Relaxed point defects in CaSc7In8Te16 (P-1)

Each is one defect in a periodic cell, named by the atoms that it adds and removes. Nearby atoms may have rearranged, and its site needn't be the most stable one. Unless it was free, the lattice is the bulk crystal's, which may come from another functional.

One interstitial H atom (CaHIn8Sc7Te16), relaxed in r2SCAN+rVV10 with the lattice free:
33
Lattice="1.6174 -4.6587 -7.7593 0.0058 -6.4603 7.7225 -11.1169 0.0381 0.0224" pbc="T T T"
Te -4.82 -5.611 -6.198
Te -0.908 -4.175 -6.018
In -3.839 -7.807 -3.936
In -7.006 -5.044 -3.874
In -3.298 -3.762 -3.881
In -0.067 -6.522 -3.843
Te -9.434 -4.784 -1.833
Te -1.74 -1.906 -1.828
Te 0.835 -8.733 -1.722
Te -6.266 -7.379 -1.699
Te -2.302 -5.936 -1.612
Te -5.662 -3.207 -1.593
H -10.22 -2.55 -0.485
Sc -0.507 -3.927 -0.083
Sc -5.47 -9.677 -0.034
Sc -1.51 -8.296 -0.004
Sc -8.656 -6.932 -0.005
Sc -4.734 -5.496 -0.008
Sc -8.286 -2.762 -0.031
Sc -3.988 -1.352 -0.033
Ca -11.077 -0.103 0.034
Te -3.894 -7.806 1.622
Te 0.083 -6.414 1.613
Te -7.14 -5.03 1.646
Te -3.09 -3.642 1.57
Te -7.782 -9.171 1.707
Te -10.31 -2.353 2.111
In -10.291 -8.741 3.813
In -6.253 -7.337 3.834
In -2.324 -5.952 3.836
In -9.477 -4.644 3.958
Te -8.546 -6.855 5.977
Te -4.694 -5.458 6.072
